Relaxed structures from a DFT study of CH3N(CH3)CH2CHCH2 adsorbed on Ni/Si-terminated NiSi(111)

They can include metastable forms and reference structures, such as a clean host or a free molecule. Learned potentials proposed many of the starting structures, and made any amorphous part.

A slab (C5H11NNi42Si48), relaxed in rev-vdW-DF2 with the first 51 atoms held:
107
Lattice="12.2077 0 0 -3.6401 9.4845 0 0 0 25" pbc="T T F"
Si 10.925 0.632 6
Si 5.643 3.794 6
Si 0.36 6.955 6
Ni 10.224 2.833 6.214
Ni 4.942 5.995 6.214
Ni -0.341 9.156 6.214
Si 5.426 0.475 6.349
Si 0.144 3.637 6.349
Si 7.069 6.798 6.349
Si 1.746 1.488 6.425
Si 8.671 4.65 6.425
Si 3.389 7.811 6.425
Ni 3.874 2.291 6.56
Ni -1.409 5.453 6.56
Ni 5.516 8.614 6.56
Si 8.455 1.331 6.774
Si 3.172 4.492 6.774
Si -2.11 7.654 6.774
Ni 6.365 2.25 7.511
Ni 1.083 5.412 7.511
Ni 8.008 8.573 7.511
Ni -0.119 1.743 7.78
Ni 6.806 4.905 7.78
Ni 1.523 8.066 7.78
Si 9.998 2.662 8.517
Si 4.716 5.824 8.517
Si -0.567 8.985 8.517
Ni 2.372 1.702 8.731
Ni 9.297 4.863 8.731
Ni 4.015 8.025 8.731
Si 6.102 0.357 8.942
Si 4.499 2.505 8.866
Si 0.82 3.518 8.942
Si -0.783 5.667 8.866
Si 7.745 6.68 8.942
Si 6.142 8.828 8.866
Ni 8.229 1.16 9.077
Ni 2.947 4.321 9.077
Ni -2.336 7.483 9.077
Si 0.603 0.2 9.291
Si 7.528 3.361 9.291
Si 2.246 6.522 9.291
Ni 10.721 1.119 10.028
Ni 5.438 4.28 10.028
Ni 0.156 7.441 10.028
Ni 4.236 0.612 10.296
Ni -1.046 3.773 10.296
Ni 5.879 6.934 10.296
Si 2.147 1.531 11.033
Si 9.072 4.692 11.033
Si 3.789 7.854 11.033
Ni 1.449 3.718 11.222
Ni 8.366 6.892 11.214
Ni 6.715 0.573 11.255
Si 8.859 1.335 11.421
Si 3.584 4.521 11.413
Si -1.72 7.681 11.394
Si 5.174 2.381 11.469
Si -0.113 5.537 11.463
Si 6.826 8.688 11.528
Ni 0.396 0.026 11.591
Ni 7.306 3.178 11.59
Ni 2.03 6.333 11.572
Si -0.336 2.235 11.767
Si 6.616 5.398 11.792
Si 1.346 8.552 11.756
Ni 9.738 3.14 12.535
Ni 4.505 6.31 12.56
Ni -0.856 9.42 12.651
Ni 3.275 2.605 12.819
Ni -1.991 5.784 12.848
Ni 4.933 8.94 12.881
Si 1.256 3.42 13.599
Si 8.231 6.702 13.591
Si 6.496 0.259 13.66
Ni 5.708 2.505 13.696
Ni 0.476 5.661 13.679
Ni 7.44 8.915 13.768
Ni -0.592 1.933 13.934
Si 2.598 6.366 13.929
Ni 1.137 8.149 13.911
Si 7.842 3.212 13.955
Si 4.245 4.383 13.997
Ni 6.448 5.049 13.983
Si 1.016 0.356 14.079
Si 9.458 1.249 14.057
Si -1.04 7.43 14.086
Si -1.094 4.099 14.185
Si 4.116 0.934 14.275
Si 5.89 7.268 14.262
C 1.781 0.502 15.906
C 3.208 1.074 15.974
H 8.968 6.31 16.14
H 3.162 2.16 16.159
N -1.44 7.445 16.197
H 1.086 1.232 16.36
H -1.749 5.351 16.387
H 0.567 8.106 16.512
C -2.263 6.29 16.639
H 0.331 6.351 16.581
H -3.226 8.488 16.556
C -2.149 8.696 16.657
H 3.802 0.644 16.796
C -0.11 7.317 16.858
H -2.407 6.345 17.732
H -1.926 8.802 17.736
H -0.242 7.378 17.951

A slab (C5H11NNi42Si48), relaxed in rev-vdW-DF2 with the first 51 atoms held:
107
Lattice="12.2077 0 0 -3.6401 9.4845 0 0 0 25" pbc="T T F"
Si 10.925 0.632 6
Si 5.643 3.794 6
Si 0.36 6.955 6
Ni 10.224 2.833 6.214
Ni 4.942 5.995 6.214
Ni -0.341 9.156 6.214
Si 5.426 0.475 6.349
Si 0.144 3.637 6.349
Si 7.069 6.798 6.349
Si 1.746 1.488 6.425
Si 8.671 4.65 6.425
Si 3.389 7.811 6.425
Ni 3.874 2.291 6.56
Ni -1.409 5.453 6.56
Ni 5.516 8.614 6.56
Si 8.455 1.331 6.774
Si 3.172 4.492 6.774
Si -2.11 7.654 6.774
Ni 6.365 2.25 7.511
Ni 1.083 5.412 7.511
Ni 8.008 8.573 7.511
Ni -0.119 1.743 7.78
Ni 6.806 4.905 7.78
Ni 1.523 8.066 7.78
Si 9.998 2.662 8.517
Si 4.716 5.824 8.517
Si -0.567 8.985 8.517
Ni 2.372 1.702 8.731
Ni 9.297 4.863 8.731
Ni 4.015 8.025 8.731
Si 6.102 0.357 8.942
Si 4.499 2.505 8.866
Si 0.82 3.518 8.942
Si -0.783 5.667 8.866
Si 7.745 6.68 8.942
Si 6.142 8.828 8.866
Ni 8.229 1.16 9.077
Ni 2.947 4.321 9.077
Ni -2.336 7.483 9.077
Si 0.603 0.2 9.291
Si 7.528 3.361 9.291
Si 2.246 6.522 9.291
Ni 10.721 1.119 10.028
Ni 5.438 4.28 10.028
Ni 0.156 7.441 10.028
Ni 4.236 0.612 10.296
Ni -1.046 3.773 10.296
Ni 5.879 6.934 10.296
Si 2.147 1.531 11.033
Si 9.072 4.692 11.033
Si 3.789 7.854 11.033
Ni 6.721 0.581 11.245
Ni 1.445 3.709 11.234
Ni 8.377 6.889 11.201
Si 8.866 1.348 11.417
Si 3.576 4.511 11.409
Si -1.703 7.677 11.432
Si 5.167 2.388 11.459
Si -0.11 5.528 11.469
Si 6.83 8.686 11.491
Ni 0.402 0.016 11.591
Ni 7.307 3.177 11.583
Ni 2.033 6.328 11.572
Si 1.356 8.547 11.732
Si -0.341 2.232 11.781
Si 6.627 5.402 11.788
Ni 9.748 3.149 12.545
Ni 4.51 6.305 12.537
Ni -0.862 9.422 12.692
Ni -1.985 5.786 12.846
Ni 4.941 8.937 12.849
Ni 3.273 2.609 12.867
Si 6.548 0.258 13.632
Si 1.231 3.405 13.63
Si 8.21 6.665 13.584
Ni 5.738 2.503 13.672
Ni 0.486 5.657 13.688
Ni 7.396 8.903 13.709
Si 7.859 3.241 13.948
Si 2.607 6.348 13.938
Ni 1.188 8.147 13.885
Si 9.454 1.25 14.041
Ni -0.609 1.964 13.965
Si 4.248 4.406 13.961
Ni 6.436 5.046 13.976
Si 0.928 0.338 14.054
Si -0.97 7.427 14.113
Si 4.197 0.92 14.203
Si 5.876 7.261 14.247
Si -1.121 4.149 14.252
C -1.734 7.867 15.84
C -2.161 9.343 15.869
H -2.616 7.225 15.99
N 3.838 1.003 16.196
H 3.717 3.124 16.326
H 1.935 1.871 16.41
H 0.815 8.446 16.398
H -3.115 9.438 16.42
H 5.36 2.454 16.518
C 2.37 0.872 16.573
H -1.019 7.601 16.637
H 5.723 0.172 16.694
C 4.301 2.305 16.763
C 1.021 9.423 16.85
H 2.375 0.683 17.664
H 4.158 2.286 17.856
H 0.795 9.409 17.928

A slab (C5H11NNi42Si48), relaxed in rev-vdW-DF2 with the first 51 atoms held:
107
Lattice="12.2077 0 0 -3.6401 9.4845 0 0 0 25" pbc="T T F"
Si 10.925 0.632 6
Si 5.643 3.794 6
Si 0.36 6.955 6
Ni 10.224 2.833 6.214
Ni 4.942 5.995 6.214
Ni -0.341 9.156 6.214
Si 5.426 0.475 6.349
Si 0.144 3.637 6.349
Si 7.069 6.798 6.349
Si 1.746 1.488 6.425
Si 8.671 4.65 6.425
Si 3.389 7.811 6.425
Ni 3.874 2.291 6.56
Ni -1.409 5.453 6.56
Ni 5.516 8.614 6.56
Si 8.455 1.331 6.774
Si 3.172 4.492 6.774
Si -2.11 7.654 6.774
Ni 6.365 2.25 7.511
Ni 1.083 5.412 7.511
Ni 8.008 8.573 7.511
Ni -0.119 1.743 7.78
Ni 6.806 4.905 7.78
Ni 1.523 8.066 7.78
Si 9.998 2.662 8.517
Si 4.716 5.824 8.517
Si -0.567 8.985 8.517
Ni 2.372 1.702 8.731
Ni 9.297 4.863 8.731
Ni 4.015 8.025 8.731
Si 6.102 0.357 8.942
Si 4.499 2.505 8.866
Si 0.82 3.518 8.942
Si -0.783 5.667 8.866
Si 7.745 6.68 8.942
Si 6.142 8.828 8.866
Ni 8.229 1.16 9.077
Ni 2.947 4.321 9.077
Ni -2.336 7.483 9.077
Si 0.603 0.2 9.291
Si 7.528 3.361 9.291
Si 2.246 6.522 9.291
Ni 10.721 1.119 10.028
Ni 5.438 4.28 10.028
Ni 0.156 7.441 10.028
Ni 4.236 0.612 10.296
Ni -1.046 3.773 10.296
Ni 5.879 6.934 10.296
Si 2.147 1.531 11.033
Si 9.072 4.692 11.033
Si 3.789 7.854 11.033
Ni 8.378 6.883 11.206
Ni 6.694 0.565 11.284
Ni 1.409 3.727 11.282
Si 8.857 1.326 11.424
Si 5.164 2.393 11.419
Si 3.57 4.499 11.433
Si -1.695 7.67 11.412
Si -0.109 5.54 11.471
Ni 2.033 6.297 11.511
Si 6.808 8.683 11.511
Ni 7.317 3.167 11.576
Ni -3.259 9.481 11.58
Si -0.314 2.201 11.791
Si 6.624 5.394 11.776
Si 1.311 8.52 11.777
Ni 9.791 3.127 12.535
Ni 4.469 6.267 12.639
Ni -0.84 9.46 12.61
Ni 3.283 2.634 12.796
Ni -1.985 5.754 12.84
Ni 4.908 8.92 12.877
Ni 5.759 2.496 13.627
Si 8.202 6.624 13.6
Si 6.501 0.253 13.668
Ni 0.533 5.702 13.674
Si 2.555 6.722 13.748
Ni 7.332 8.836 13.747
Si 0.885 0.056 13.945
Si 7.883 3.179 13.936
Si 9.495 1.238 14.032
Ni -0.508 1.845 13.99
Ni 6.483 5.001 13.956
Si -1.105 7.513 13.99
Ni 1.019 8.299 13.984
Si 1.432 3.311 14.061
Si -0.944 4.056 14.111
Si 4.31 4.301 14.087
Si 4.103 1.052 14.229
Si 5.853 7.193 14.301
C 3.396 4.427 15.805
C 2.207 3.462 15.87
H 3.043 5.462 15.928
N 3.682 1.267 16.216
H 5.296 2.679 16.345
H 1.596 1.48 16.412
H -1.138 8.988 16.432
H 1.395 3.907 16.478
C 2.471 2.13 16.571
H 4.129 4.271 16.613
H 0.62 8.746 16.636
H 5.713 1.008 16.758
C -0.22 9.422 16.847
C 4.938 1.779 16.853
H 2.571 2.3 17.661
H 3.31 0.078 17.935
H 4.741 1.981 17.918

A slab (C5H11NNi42Si48), relaxed in rev-vdW-DF2 with the first 51 atoms held:
107
Lattice="12.2077 0 0 -3.6401 9.4845 0 0 0 25" pbc="T T F"
Si 10.925 0.632 6
Si 5.643 3.794 6
Si 0.36 6.955 6
Ni 10.224 2.833 6.214
Ni 4.942 5.995 6.214
Ni -0.341 9.156 6.214
Si 5.426 0.475 6.349
Si 0.144 3.637 6.349
Si 7.069 6.798 6.349
Si 1.746 1.488 6.425
Si 8.671 4.65 6.425
Si 3.389 7.811 6.425
Ni 3.874 2.291 6.56
Ni -1.409 5.453 6.56
Ni 5.516 8.614 6.56
Si 8.455 1.331 6.774
Si 3.172 4.492 6.774
Si -2.11 7.654 6.774
Ni 6.365 2.25 7.511
Ni 1.083 5.412 7.511
Ni 8.008 8.573 7.511
Ni -0.119 1.743 7.78
Ni 6.806 4.905 7.78
Ni 1.523 8.066 7.78
Si 9.998 2.662 8.517
Si 4.716 5.824 8.517
Si -0.567 8.985 8.517
Ni 2.372 1.702 8.731
Ni 9.297 4.863 8.731
Ni 4.015 8.025 8.731
Si 6.102 0.357 8.942
Si 4.499 2.505 8.866
Si 0.82 3.518 8.942
Si -0.783 5.667 8.866
Si 7.745 6.68 8.942
Si 6.142 8.828 8.866
Ni 8.229 1.16 9.077
Ni 2.947 4.321 9.077
Ni -2.336 7.483 9.077
Si 0.603 0.2 9.291
Si 7.528 3.361 9.291
Si 2.246 6.522 9.291
Ni 10.721 1.119 10.028
Ni 5.438 4.28 10.028
Ni 0.156 7.441 10.028
Ni 4.236 0.612 10.296
Ni -1.046 3.773 10.296
Ni 5.879 6.934 10.296
Si 2.147 1.531 11.033
Si 9.072 4.692 11.033
Si 3.789 7.854 11.033
Ni 6.718 0.573 11.211
Ni 8.376 6.881 11.226
Ni 1.446 3.728 11.266
Si 8.86 1.339 11.416
Si 5.166 2.383 11.447
Si 3.58 4.517 11.421
Si -0.089 5.539 11.441
Si -1.7 7.688 11.393
Si 6.814 8.69 11.49
Ni 0.383 0.007 11.57
Ni 7.307 3.174 11.576
Ni 2.049 6.36 11.626
Si -0.323 2.226 11.803
Si 6.601 5.395 11.79
Si 1.316 8.55 11.786
Ni 9.772 3.135 12.538
Ni 4.475 6.303 12.58
Ni -0.83 9.47 12.603
Ni -1.972 5.749 12.826
Ni 3.299 2.59 12.856
Ni 4.921 8.925 12.851
Si 6.559 0.328 13.559
Si 8.215 6.603 13.62
Ni 5.744 2.535 13.671
Si 1.285 3.404 13.655
Ni 0.491 5.636 13.652
Ni 7.364 8.842 13.722
Si 0.903 0.084 13.909
Si 7.874 3.196 13.939
Si -1.054 7.513 13.931
Si 9.487 1.235 14.028
Ni -0.525 1.872 14.006
Si 4.239 4.377 13.985
Ni 6.452 5.018 13.977
Ni 1.088 8.227 14.013
Si 4.238 0.936 14.239
Si -1.07 4.078 14.229
Si 2.621 6.196 14.214
Si 5.856 7.223 14.228
C 2.741 7.176 15.901
H 3.657 7.791 15.872
C 1.483 8.042 15.976
N 4.214 0.9 16.273
H -1 8.957 16.349
H 6.249 0.367 16.366
H 2.125 1.178 16.499
H 5.496 2.574 16.498
H 0.674 7.471 16.452
H 3.751 2.945 16.577
H 2.841 6.461 16.741
C 1.651 9.388 16.655
C 2.893 0.447 16.785
C 4.525 2.224 16.873
H 1.628 9.322 17.763
H 2.938 0.363 17.883
H 4.546 2.134 17.971
